Relaxed surfaces of Ti4CoN2 (Cmcm)

Miller indices refer to the conventional cell with roughly a = 3.0 Å, b = 10.2 Å, c = 10.8 Å. A slab's termination, or an adsorbate's site, needn't be the most stable one. Unless it was free, the lattice is the bulk crystal's, which may come from another functional.

A (130) slab with OH added as an adsorbate (16 Co, 1 H, 32 N, 1 O and 64 Ti atoms), relaxed in RPBE with the first 64 atoms held:
114
Lattice="10.8692 0 0 0 13.7124 0 0 0 23.0018" pbc="T T F"
Co 8.152 0.837 6.237
Co 8.152 7.694 6.237
Ti 8.152 5.317 6.264
Ti 8.152 12.173 6.264
Ti 6.578 2.778 6.506
Ti 9.726 2.778 6.506
Ti 6.578 9.634 6.506
Ti 9.726 9.634 6.506
N 6.096 4.827 6.577
N 10.208 4.827 6.577
N 6.096 11.683 6.577
N 10.208 11.683 6.577
Ti 5.5 0.005 6.994
Ti 10.803 0.005 6.994
N 0.694 2.027 6.964
N 4.74 2.027 6.964
Ti 5.5 6.861 6.994
Ti 10.803 6.861 6.994
N 0.694 8.883 6.964
N 4.74 8.883 6.964
Ti 1.147 4.089 7.342
Ti 4.288 4.089 7.342
Ti 1.147 10.945 7.342
Ti 4.288 10.945 7.342
Ti 2.717 1.538 7.442
Ti 2.717 8.394 7.442
Co 2.717 5.995 7.625
Co 2.717 12.851 7.625
Co 8.152 2.887 8.271
Co 8.152 9.743 8.271
Ti 8.152 0.45 8.469
Ti 8.152 7.306 8.469
Ti 6.652 4.78 8.709
Ti 9.652 4.78 8.709
Ti 6.652 11.637 8.709
Ti 9.652 11.637 8.709
N 6.084 6.833 8.9
N 10.22 6.833 8.9
N 6.084 13.689 8.9
N 10.22 13.689 8.9
Ti 0.005 2.031 9.16
Ti 5.43 2.031 9.16
Ti 0.005 8.888 9.16
Ti 5.43 8.888 9.16
N 0.667 4.042 9.33
N 4.768 4.042 9.33
N 0.667 10.898 9.33
N 4.768 10.898 9.33
Ti 1.192 6.067 9.56
Ti 4.242 6.067 9.56
Ti 1.192 12.923 9.56
Ti 4.242 12.923 9.56
Co 2.717 1.145 9.782
Ti 2.717 3.53 9.766
Co 2.717 8.002 9.782
Ti 2.717 10.386 9.766
Ti 8.152 2.518 10.736
Co 8.152 4.903 10.72
Ti 8.152 9.375 10.736
Co 8.152 11.759 10.72
Ti 6.627 6.837 10.942
Ti 9.677 6.837 10.942
Ti 6.627 13.694 10.942
Ti 9.677 13.694 10.942
N 6.104 2.006 11.171
N 10.2 2.006 11.171
N 6.097 8.865 11.173
N 10.207 8.865 11.173
Ti 5.442 4.016 11.342
Ti 10.862 4.016 11.342
Ti 0.001 10.874 11.346
Ti 5.434 10.874 11.346
N 0.652 6.073 11.601
N 4.782 6.072 11.601
N 0.651 12.928 11.604
N 4.784 12.928 11.604
Ti 1.216 1.27 11.79
Ti 4.218 1.27 11.79
Ti 1.223 8.124 11.793
Ti 4.212 8.124 11.793
Ti 2.717 12.461 12.034
Ti 2.717 5.595 12.051
Co 2.717 3.171 12.237
Co 2.717 10.024 12.261
Co 8.152 0.048 12.88
Co 8.152 6.907 12.875
Ti 8.152 4.507 13.059
Ti 6.588 8.826 13.149
Ti 9.716 8.826 13.149
Ti 8.152 11.366 13.062
Ti 6.587 1.955 13.156
Ti 9.716 1.955 13.156
N 6.135 4.02 13.539
N 10.169 4.02 13.539
Ti 0.064 6.046 13.504
Ti 5.37 6.046 13.504
N 6.108 10.874 13.543
N 10.196 10.874 13.543
Ti 0.077 12.893 13.513
Ti 5.358 12.894 13.513
N 0.657 1.227 13.921
N 4.778 1.227 13.921
N 0.629 8.055 13.882
N 4.805 8.055 13.882
Ti 1.131 3.264 13.989
Ti 4.303 3.264 13.989
Ti 1.149 10.108 14.056
Ti 4.286 10.108 14.056
Ti 2.717 0.748 14.229
Co 2.717 5.22 14.295
Ti 2.717 7.602 14.25
Co 2.717 12.156 14.264
O 2.718 9.443 15.436
H 2.716 9.568 16.398

A (130) slab with S added as an adsorbate (16 Co, 32 N, 1 S and 64 Ti atoms), relaxed in RPBE with the first 56 atoms held:
113
Lattice="10.8692 0 0 0 13.7124 0 0 0 23.0018" pbc="T T F"
Co 8.152 0.837 6.237
Co 8.152 7.694 6.237
Ti 8.152 5.317 6.264
Ti 8.152 12.173 6.264
Ti 6.578 2.778 6.506
Ti 9.726 2.778 6.506
Ti 6.578 9.634 6.506
Ti 9.726 9.634 6.506
N 6.096 4.827 6.577
N 10.208 4.827 6.577
N 6.096 11.683 6.577
N 10.208 11.683 6.577
Ti 5.5 0.005 6.994
Ti 10.803 0.005 6.994
N 0.694 2.027 6.964
N 4.74 2.027 6.964
Ti 5.5 6.861 6.994
Ti 10.803 6.861 6.994
N 0.694 8.883 6.964
N 4.74 8.883 6.964
Ti 1.147 4.089 7.342
Ti 4.288 4.089 7.342
Ti 1.147 10.945 7.342
Ti 4.288 10.945 7.342
Ti 2.717 1.538 7.442
Ti 2.717 8.394 7.442
Co 2.717 5.995 7.625
Co 2.717 12.851 7.625
Co 8.152 2.887 8.271
Co 8.152 9.743 8.271
Ti 8.152 0.45 8.469
Ti 8.152 7.306 8.469
Ti 6.652 4.78 8.709
Ti 9.652 4.78 8.709
Ti 6.652 11.637 8.709
Ti 9.652 11.637 8.709
N 6.084 6.833 8.9
N 10.22 6.833 8.9
N 6.084 13.689 8.9
N 10.22 13.689 8.9
Ti 0.005 2.031 9.16
Ti 5.43 2.031 9.16
Ti 0.005 8.888 9.16
Ti 5.43 8.888 9.16
N 0.667 4.042 9.33
N 4.768 4.042 9.33
N 0.667 10.898 9.33
N 4.768 10.898 9.33
Ti 1.192 6.067 9.56
Ti 4.242 6.067 9.56
Ti 1.192 12.923 9.56
Ti 4.242 12.923 9.56
Co 2.717 1.145 9.782
Ti 2.717 3.53 9.766
Co 2.717 8.002 9.782
Ti 2.717 10.386 9.766
Ti 8.152 2.524 10.724
Co 8.152 4.908 10.713
Ti 8.152 9.373 10.739
Co 8.152 11.759 10.72
Ti 6.623 6.837 10.944
Ti 9.68 6.837 10.944
Ti 6.627 13.691 10.935
Ti 9.677 13.691 10.935
N 6.101 2.009 11.17
N 10.203 2.009 11.17
N 6.1 8.861 11.171
N 10.204 8.861 11.171
Ti 5.443 4.023 11.337
Ti 10.861 4.023 11.337
Ti 5.44 10.872 11.345
Ti 10.863 10.872 11.345
N 0.658 6.066 11.608
N 4.776 6.066 11.608
N 0.653 12.93 11.604
N 4.782 12.93 11.603
Ti 1.215 1.273 11.792
Ti 4.219 1.273 11.792
Ti 1.221 8.122 11.793
Ti 4.214 8.122 11.793
Ti 2.717 5.58 12.064
Ti 2.717 12.457 12.054
Co 2.717 3.143 12.244
Co 2.717 10.035 12.249
Co 8.152 0.041 12.865
Co 8.152 6.922 12.874
Ti 6.609 1.965 13.139
Ti 9.695 1.965 13.139
Ti 8.152 4.522 13.051
Ti 8.152 11.358 13.062
Ti 6.58 8.809 13.159
Ti 9.723 8.809 13.159
N 6.147 4.021 13.528
N 10.157 4.022 13.528
Ti 0.068 6.045 13.512
Ti 5.367 6.045 13.512
N 6.13 10.88 13.539
N 10.174 10.88 13.539
Ti 0.07 12.909 13.504
Ti 5.364 12.909 13.504
N 0.628 1.217 13.869
N 4.806 1.217 13.869
N 0.665 8.079 13.93
N 4.77 8.079 13.93
Ti 1.101 3.258 14.046
Ti 4.334 3.258 14.046
Ti 1.131 10.123 13.994
Ti 4.304 10.123 13.994
Ti 2.717 7.564 14.235
Ti 2.717 0.846 14.294
Co 2.717 5.221 14.347
Co 2.717 12.089 14.277
S 2.717 3.154 15.81

A (130) slab with S added as an adsorbate (16 Co, 32 N, 1 S and 64 Ti atoms), relaxed in RPBE with the first 56 atoms held:
113
Lattice="10.8692 0 0 0 13.7124 0 0 0 23.0018" pbc="T T F"
Co 8.152 0.837 6.237
Co 8.152 7.694 6.237
Ti 8.152 5.317 6.264
Ti 8.152 12.173 6.264
Ti 6.578 2.778 6.506
Ti 9.726 2.778 6.506
Ti 6.578 9.634 6.506
Ti 9.726 9.634 6.506
N 6.096 4.827 6.577
N 10.208 4.827 6.577
N 6.096 11.683 6.577
N 10.208 11.683 6.577
Ti 5.5 0.005 6.994
Ti 10.803 0.005 6.994
N 0.694 2.027 6.964
N 4.74 2.027 6.964
Ti 5.5 6.861 6.994
Ti 10.803 6.861 6.994
N 0.694 8.883 6.964
N 4.74 8.883 6.964
Ti 1.147 4.089 7.342
Ti 4.288 4.089 7.342
Ti 1.147 10.945 7.342
Ti 4.288 10.945 7.342
Ti 2.717 1.538 7.442
Ti 2.717 8.394 7.442
Co 2.717 5.995 7.625
Co 2.717 12.851 7.625
Co 8.152 2.887 8.271
Co 8.152 9.743 8.271
Ti 8.152 0.45 8.469
Ti 8.152 7.306 8.469
Ti 6.652 4.78 8.709
Ti 9.652 4.78 8.709
Ti 6.652 11.637 8.709
Ti 9.652 11.637 8.709
N 6.084 6.833 8.9
N 10.22 6.833 8.9
N 6.084 13.689 8.9
N 10.22 13.689 8.9
Ti 0.005 2.031 9.16
Ti 5.43 2.031 9.16
Ti 0.005 8.888 9.16
Ti 5.43 8.888 9.16
N 0.667 4.042 9.33
N 4.768 4.042 9.33
N 0.667 10.898 9.33
N 4.768 10.898 9.33
Ti 1.192 6.067 9.56
Ti 4.242 6.067 9.56
Ti 1.192 12.923 9.56
Ti 4.242 12.923 9.56
Co 2.717 1.145 9.782
Ti 2.717 3.53 9.766
Co 2.717 8.002 9.782
Ti 2.717 10.386 9.766
Ti 8.152 2.517 10.721
Co 8.148 4.902 10.704
Ti 8.147 9.371 10.739
Co 8.152 11.754 10.72
Ti 6.622 6.837 10.947
Ti 9.679 6.833 10.948
Ti 6.625 13.689 10.937
Ti 9.683 13.697 10.939
N 6.103 2.004 11.166
N 10.207 2.012 11.169
N 6.093 8.859 11.177
N 10.205 8.86 11.175
Ti 5.429 4.008 11.342
Ti 5.437 10.871 11.343
Ti 10.863 10.879 11.341
Ti 0.003 4.021 11.355
N 0.643 6.075 11.615
N 4.78 6.072 11.593
N 0.653 12.936 11.603
N 4.783 12.927 11.599
Ti 1.229 1.289 11.81
Ti 4.214 1.274 11.796
Ti 1.215 8.115 11.806
Ti 4.207 8.125 11.796
Ti 2.704 5.612 11.992
Ti 2.714 12.462 12.032
Co 2.713 10.024 12.223
Co 2.719 3.192 12.293
Co 8.155 0.037 12.866
Co 8.156 6.914 12.872
Ti 8.145 4.512 13.038
Ti 6.605 1.933 13.144
Ti 9.723 1.958 13.144
Ti 8.146 11.363 13.062
Ti 6.562 8.806 13.167
Ti 9.717 8.82 13.158
N 6.155 3.998 13.529
N 10.134 3.988 13.474
Ti 5.315 6.021 13.514
N 6.123 10.866 13.54
N 10.173 10.885 13.533
Ti 0.064 12.911 13.509
Ti 5.366 12.892 13.506
Ti 0.024 6.041 13.577
N 0.656 1.243 13.941
N 4.792 1.187 13.929
N 0.648 8.129 13.892
N 4.739 8.07 13.927
Ti 4.355 3.236 14.023
Ti 1.145 10.135 13.988
Ti 4.278 10.128 14.002
Ti 1.073 3.308 14.121
Ti 2.716 0.733 14.234
Co 2.946 5.115 14.243
Ti 2.701 7.567 14.256
Co 2.721 12.071 14.262
S 1.278 5.391 15.598

A (130) slab with Cl added as an adsorbate (1 Cl, 16 Co, 32 N and 64 Ti atoms), relaxed in RPBE with the first 56 atoms held:
113
Lattice="10.8692 0 0 0 13.7124 0 0 0 23.0018" pbc="T T F"
Co 8.152 0.837 6.237
Co 8.152 7.694 6.237
Ti 8.152 5.317 6.264
Ti 8.152 12.173 6.264
Ti 6.578 2.778 6.506
Ti 9.726 2.778 6.506
Ti 6.578 9.634 6.506
Ti 9.726 9.634 6.506
N 6.096 4.827 6.577
N 10.208 4.827 6.577
N 6.096 11.683 6.577
N 10.208 11.683 6.577
Ti 5.5 0.005 6.994
Ti 10.803 0.005 6.994
N 0.694 2.027 6.964
N 4.74 2.027 6.964
Ti 5.5 6.861 6.994
Ti 10.803 6.861 6.994
N 0.694 8.883 6.964
N 4.74 8.883 6.964
Ti 1.147 4.089 7.342
Ti 4.288 4.089 7.342
Ti 1.147 10.945 7.342
Ti 4.288 10.945 7.342
Ti 2.717 1.538 7.442
Ti 2.717 8.394 7.442
Co 2.717 5.995 7.625
Co 2.717 12.851 7.625
Co 8.152 2.887 8.271
Co 8.152 9.743 8.271
Ti 8.152 0.45 8.469
Ti 8.152 7.306 8.469
Ti 6.652 4.78 8.709
Ti 9.652 4.78 8.709
Ti 6.652 11.637 8.709
Ti 9.652 11.637 8.709
N 6.084 6.833 8.9
N 10.22 6.833 8.9
N 6.084 13.689 8.9
N 10.22 13.689 8.9
Ti 0.005 2.031 9.16
Ti 5.43 2.031 9.16
Ti 0.005 8.888 9.16
Ti 5.43 8.888 9.16
N 0.667 4.042 9.33
N 4.768 4.042 9.33
N 0.667 10.898 9.33
N 4.768 10.898 9.33
Ti 1.192 6.067 9.56
Ti 4.242 6.067 9.56
Ti 1.192 12.923 9.56
Ti 4.242 12.923 9.56
Co 2.717 1.145 9.782
Ti 2.717 3.53 9.766
Co 2.717 8.002 9.782
Ti 2.717 10.386 9.766
Ti 8.152 2.521 10.731
Co 8.152 4.904 10.723
Ti 8.152 9.375 10.734
Co 8.152 11.761 10.717
Ti 6.627 6.836 10.943
Ti 9.677 6.836 10.943
Ti 6.627 13.692 10.937
Ti 9.677 13.692 10.937
N 6.097 2.009 11.172
N 10.206 2.009 11.172
N 6.103 8.862 11.17
N 10.2 8.862 11.17
Ti 0.001 4.02 11.345
Ti 5.434 4.02 11.345
Ti 5.442 10.874 11.341
Ti 10.862 10.874 11.341
N 0.652 6.071 11.605
N 4.782 6.071 11.605
N 0.652 12.929 11.6
N 4.783 12.929 11.6
Ti 1.221 1.269 11.796
Ti 4.214 1.269 11.796
Ti 1.218 8.126 11.789
Ti 4.217 8.126 11.789
Ti 2.717 5.601 12.046
Ti 2.717 12.453 12.043
Co 2.717 10.025 12.238
Co 2.717 3.157 12.283
Co 8.152 0.05 12.868
Co 8.152 6.909 12.878
Ti 6.59 1.963 13.147
Ti 9.714 1.963 13.147
Ti 8.152 4.51 13.06
Ti 8.152 11.364 13.059
Ti 6.586 8.814 13.155
Ti 9.717 8.814 13.155
N 6.121 4.02 13.538
N 10.182 4.02 13.538
Ti 0.07 6.046 13.511
Ti 5.364 6.046 13.511
N 6.134 10.878 13.537
N 10.17 10.878 13.537
Ti 0.066 12.904 13.504
Ti 5.369 12.904 13.504
N 0.634 1.201 13.89
N 4.801 1.201 13.89
N 0.657 8.082 13.922
N 4.777 8.082 13.922
Ti 1.134 10.121 13.99
Ti 4.301 10.121 13.99
Ti 1.118 3.26 14.059
Ti 4.317 3.26 14.059
Ti 2.717 0.733 14.246
Ti 2.717 7.601 14.229
Co 2.717 5.271 14.27
Co 2.717 12.066 14.282
Cl 2.717 2.665 16.013

A (130) slab with Cl added as an adsorbate (1 Cl, 16 Co, 32 N and 64 Ti atoms), relaxed in RPBE with the first 56 atoms held:
113
Lattice="10.8692 0 0 0 13.7124 0 0 0 23.0018" pbc="T T F"
Co 8.152 0.837 6.237
Co 8.152 7.694 6.237
Ti 8.152 5.317 6.264
Ti 8.152 12.173 6.264
Ti 6.578 2.778 6.506
Ti 9.726 2.778 6.506
Ti 6.578 9.634 6.506
Ti 9.726 9.634 6.506
N 6.096 4.827 6.577
N 10.208 4.827 6.577
N 6.096 11.683 6.577
N 10.208 11.683 6.577
Ti 5.5 0.005 6.994
Ti 10.803 0.005 6.994
N 0.694 2.027 6.964
N 4.74 2.027 6.964
Ti 5.5 6.861 6.994
Ti 10.803 6.861 6.994
N 0.694 8.883 6.964
N 4.74 8.883 6.964
Ti 1.147 4.089 7.342
Ti 4.288 4.089 7.342
Ti 1.147 10.945 7.342
Ti 4.288 10.945 7.342
Ti 2.717 1.538 7.442
Ti 2.717 8.394 7.442
Co 2.717 5.995 7.625
Co 2.717 12.851 7.625
Co 8.152 2.887 8.271
Co 8.152 9.743 8.271
Ti 8.152 0.45 8.469
Ti 8.152 7.306 8.469
Ti 6.652 4.78 8.709
Ti 9.652 4.78 8.709
Ti 6.652 11.637 8.709
Ti 9.652 11.637 8.709
N 6.084 6.833 8.9
N 10.22 6.833 8.9
N 6.084 13.689 8.9
N 10.22 13.689 8.9
Ti 0.005 2.031 9.16
Ti 5.43 2.031 9.16
Ti 0.005 8.888 9.16
Ti 5.43 8.888 9.16
N 0.667 4.042 9.33
N 4.768 4.042 9.33
N 0.667 10.898 9.33
N 4.768 10.898 9.33
Ti 1.192 6.067 9.56
Ti 4.242 6.067 9.56
Ti 1.192 12.923 9.56
Ti 4.242 12.923 9.56
Co 2.717 1.145 9.782
Ti 2.717 3.53 9.766
Co 2.717 8.002 9.782
Ti 2.717 10.386 9.766
Ti 8.147 2.52 10.721
Co 8.149 4.905 10.707
Ti 8.154 9.373 10.737
Co 8.152 11.758 10.719
Ti 6.626 6.836 10.947
Ti 9.681 6.836 10.948
Ti 6.625 13.697 10.938
Ti 9.678 13.692 10.937
N 6.098 2.011 11.168
N 10.2 2.009 11.163
N 6.104 8.864 11.171
N 10.208 8.862 11.174
Ti 5.433 4.019 11.339
Ti 5.442 10.877 11.34
Ti 10.867 10.876 11.343
Ti -0.001 4.018 11.356
N 0.65 6.072 11.614
N 4.778 6.072 11.597
N 0.651 12.932 11.602
N 4.784 12.935 11.598
Ti 1.221 1.277 11.796
Ti 4.207 1.28 11.789
Ti 1.221 8.115 11.8
Ti 4.217 8.129 11.781
Ti 2.711 5.605 12.027
Ti 2.719 12.463 12.035
Co 2.718 10.027 12.226
Co 2.687 3.189 12.299
Co 8.144 0.046 12.869
Co 8.168 6.918 12.879
Ti 8.147 4.52 13.043
Ti 9.704 1.952 13.136
Ti 8.157 11.365 13.06
Ti 6.583 1.958 13.15
Ti 6.578 8.814 13.159
Ti 9.736 8.812 13.163
N 6.138 4.017 13.529
N 10.132 3.988 13.488
Ti 0.046 6.049 13.546
Ti 5.325 6.033 13.514
N 6.139 10.88 13.534
N 10.179 10.881 13.537
Ti 0.066 12.907 13.508
Ti 5.375 12.908 13.503
N 0.649 1.226 13.932
N 4.78 1.218 13.92
N 0.683 8.101 13.929
N 4.771 8.092 13.916
Ti 4.308 3.28 14
Ti 1.15 10.138 13.994
Ti 4.295 10.15 13.989
Ti 1.064 3.234 14.085
Ti 2.726 0.738 14.229
Ti 2.759 7.626 14.215
Co 2.833 5.191 14.327
Co 2.725 12.074 14.268
Cl 1.054 5.163 15.796

A (130) slab (20 Co, 40 N and 80 Ti atoms), relaxed in r2SCAN:
140
Lattice="10.7472 0 0 0 13.5721 0 0 0 25.1701" pbc="T T F"
Ti 8.06 2.481 7.509
Co 8.06 4.814 7.515
Ti 8.06 9.267 7.509
Co 8.06 11.6 7.515
Ti 6.505 6.739 7.742
Ti 9.616 6.739 7.742
Ti 6.505 13.525 7.742
Ti 9.616 13.525 7.742
N 6.021 1.985 7.834
N 10.1 1.985 7.834
N 6.021 8.771 7.834
N 10.1 8.771 7.834
Ti 5.443 3.989 8.234
Ti 10.678 3.989 8.234
N 0.682 5.993 8.227
N 4.691 5.993 8.227
Ti 5.443 10.775 8.234
Ti 10.678 10.775 8.234
N 0.682 12.779 8.227
N 4.691 12.779 8.227
Ti 1.146 1.251 8.572
Ti 4.227 1.251 8.572
Ti 1.146 8.038 8.572
Ti 4.227 8.038 8.572
Ti 2.687 5.505 8.683
Ti 2.687 12.291 8.683
Co 2.687 3.15 8.879
Co 2.687 9.936 8.879
Co 8.06 0.045 9.505
Co 8.06 6.831 9.505
Ti 8.06 4.422 9.719
Ti 8.06 11.208 9.719
Ti 6.575 1.929 9.93
Ti 9.546 1.929 9.93
Ti 6.575 8.715 9.93
Ti 9.546 8.715 9.93
N 6.006 3.958 10.135
N 10.115 3.958 10.135
N 6.006 10.744 10.135
N 10.115 10.744 10.135
Ti 0.012 5.985 10.37
Ti 5.362 5.985 10.37
Ti 0.012 12.771 10.37
Ti 5.362 12.771 10.37
N 0.656 1.197 10.545
N 4.718 1.197 10.545
N 0.656 7.983 10.545
N 4.718 7.983 10.545
Ti 1.193 3.199 10.801
Ti 4.181 3.199 10.801
Ti 1.193 9.985 10.801
Ti 4.181 9.985 10.801
Ti 2.687 0.703 10.967
Co 2.687 5.124 11.012
Ti 2.687 7.489 10.967
Co 2.687 11.91 11.012
Co 8.06 2.033 11.852
Ti 8.06 6.438 11.933
Co 8.06 8.819 11.852
Ti 8.06 13.224 11.933
Ti 6.556 3.951 12.147
Ti 9.565 3.951 12.147
Ti 6.556 10.737 12.147
Ti 9.565 10.737 12.147
N 6.016 5.953 12.361
N 10.105 5.953 12.361
N 6.016 12.739 12.361
N 10.105 12.739 12.361
Ti 0 1.181 12.585
Ti 5.374 1.181 12.585
Ti 0 7.967 12.585
Ti 5.374 7.967 12.585
N 0.642 3.195 12.809
N 4.731 3.195 12.809
N 0.642 9.981 12.809
N 4.731 9.981 12.809
Ti 1.183 5.198 13.023
Ti 4.191 5.198 13.023
Ti 1.183 11.984 13.023
Ti 4.191 11.984 13.023
Ti 2.687 2.71 13.238
Ti 2.687 9.496 13.238
Co 2.687 0.329 13.318
Co 2.687 7.115 13.318
Ti 8.06 1.659 14.203
Co 8.06 4.025 14.158
Ti 8.06 8.445 14.203
Co 8.06 10.811 14.158
Ti 6.566 5.949 14.369
Ti 9.555 5.949 14.369
Ti 6.566 12.735 14.369
Ti 9.555 12.735 14.369
N 6.029 1.165 14.625
N 10.092 1.165 14.625
N 6.029 7.951 14.625
N 10.092 7.951 14.625
Ti 5.386 3.163 14.8
Ti 10.735 3.163 14.8
Ti 5.386 9.949 14.8
Ti 10.735 9.949 14.8
N 0.632 5.19 15.035
N 4.742 5.19 15.035
N 0.632 11.976 15.035
N 4.742 11.976 15.035
Ti 1.201 0.433 15.24
Ti 4.173 0.433 15.24
Ti 1.201 7.219 15.24
Ti 4.173 7.219 15.24
Ti 2.687 4.726 15.451
Ti 2.687 11.512 15.451
Co 2.687 2.317 15.665
Co 2.687 9.103 15.665
Co 8.06 5.999 16.291
Co 8.06 12.785 16.291
Ti 8.06 3.644 16.487
Ti 8.06 10.43 16.487
Ti 6.52 1.111 16.598
Ti 9.601 1.111 16.598
Ti 6.52 7.897 16.598
Ti 9.601 7.897 16.598
N 6.056 3.155 16.943
N 10.065 3.155 16.943
Ti 0.07 5.159 16.936
Ti 5.304 5.159 16.936
N 6.056 9.941 16.943
N 10.065 9.941 16.943
Ti 0.07 11.945 16.936
Ti 5.304 11.945 16.936
N 0.647 0.377 17.336
N 4.726 0.377 17.336
N 0.647 7.163 17.336
N 4.726 7.163 17.336
Ti 1.131 2.409 17.428
Ti 4.243 2.409 17.428
Ti 1.131 9.195 17.428
Ti 4.243 9.195 17.428
Co 2.687 4.334 17.656
Ti 2.687 6.667 17.662
Co 2.687 11.12 17.656
Ti 2.687 13.453 17.662

A (023) slab (16 Co, 32 N and 64 Ti atoms), relaxed in r2SCAN:
112
Lattice="3.0018 0 0 0 37.2818 0 0 0 26.4083" pbc="T T F"
Ti 0 2.944 7.652
Ti 1.501 5.69 7.743
Ti 0 8.232 7.803
Ti 0 24.249 7.897
Ti 1.501 26.833 7.854
Ti 0 11.708 8.222
Ti 1.501 30.318 8.28
N 1.501 13.063 8.495
N 0 31.677 8.551
N 1.501 3.805 8.675
Co 1.501 9.758 8.674
Co 0 28.354 8.723
Co 0 0.722 8.767
Co 1.501 19.267 8.774
N 0 22.571 8.832
N 0 6.477 8.909
Ti 0 14.46 8.989
N 1.501 25.093 8.987
Ti 1.501 33.079 9.037
N 1.501 15.961 9.053
N 0 34.577 9.097
Ti 0 17.355 9.341
Ti 1.501 35.976 9.35
Ti 0 4.658 9.879
Ti 0 20.814 9.917
Ti 1.501 2.111 10.017
Ti 1.501 23.274 9.999
Ti 1.501 7.224 10.262
Ti 0 25.876 10.34
Ti 0 9.85 10.623
Ti 1.501 12.322 10.574
Ti 0 30.96 10.629
Ti 1.501 28.497 10.674
Ti 1.501 15.766 11.137
Ti 0 34.409 11.185
N 0 17.186 11.406
N 1.501 35.819 11.437
N 0 7.984 11.562
Co 0 13.874 11.616
N 1.501 26.636 11.624
Ti 1.501 18.664 11.706
Co 1.501 32.512 11.667
Ti 0 37.276 11.717
Co 1.501 4.765 11.831
N 1.501 10.637 11.855
Co 0 23.429 11.946
N 0 29.288 11.908
N 1.501 1.473 12.014
N 0 20.12 11.97
Ti 1.501 21.526 12.34
Ti 0 2.908 12.352
Ti 1.501 8.769 12.766
Ti 0 27.43 12.82
Ti 0 6.278 12.879
Ti 1.501 24.94 12.946
Ti 0 11.389 13.175
Ti 1.501 30.042 13.233
Ti 0 16.491 13.462
Ti 1.501 35.152 13.529
Ti 1.501 14.001 13.587
Ti 0 32.662 13.641
Ti 1.501 1.24 14.056
Ti 0 19.905 14.067
N 0 2.676 14.393
N 1.501 21.311 14.438
N 1.501 12.143 14.5
Co 1.501 18.002 14.463
N 0 30.794 14.552
Co 0 36.665 14.576
Ti 1.501 4.155 14.69
Co 0 8.919 14.741
Ti 0 22.767 14.701
N 0 14.795 14.783
Co 1.501 27.557 14.792
N 1.501 33.446 14.846
N 0 5.611 14.97
N 1.501 24.245 15.001
Ti 1.501 7.021 15.222
Ti 0 25.665 15.271
Ti 0 12.934 15.733
Ti 1.501 10.471 15.778
Ti 0 29.108 15.834
Ti 1.501 31.58 15.785
Ti 1.501 15.555 16.067
Ti 0 34.207 16.145
Ti 0 2.037 16.39
Ti 0 18.157 16.409
Ti 1.501 20.618 16.491
Ti 1.501 36.772 16.529
Ti 0 5.454 17.057
Ti 1.501 24.075 17.066
N 1.501 6.853 17.311
Ti 0 8.352 17.37
N 0 16.338 17.421
N 0 25.47 17.355
Ti 1.501 26.971 17.419
N 1.501 34.953 17.499
Co 1.501 3.427 17.64
N 1.501 18.86 17.576
Co 0 22.164 17.634
N 0 0.343 17.732
Co 1.501 13.076 17.684
Co 0 31.673 17.734
N 1.501 9.753 17.856
N 0 28.368 17.912
Ti 0 11.112 18.128
Ti 1.501 29.723 18.186
Ti 1.501 17.182 18.51
Ti 0 14.598 18.553
Ti 1.501 33.198 18.604
Ti 0 35.74 18.664
Ti 1.501 1.204 18.755
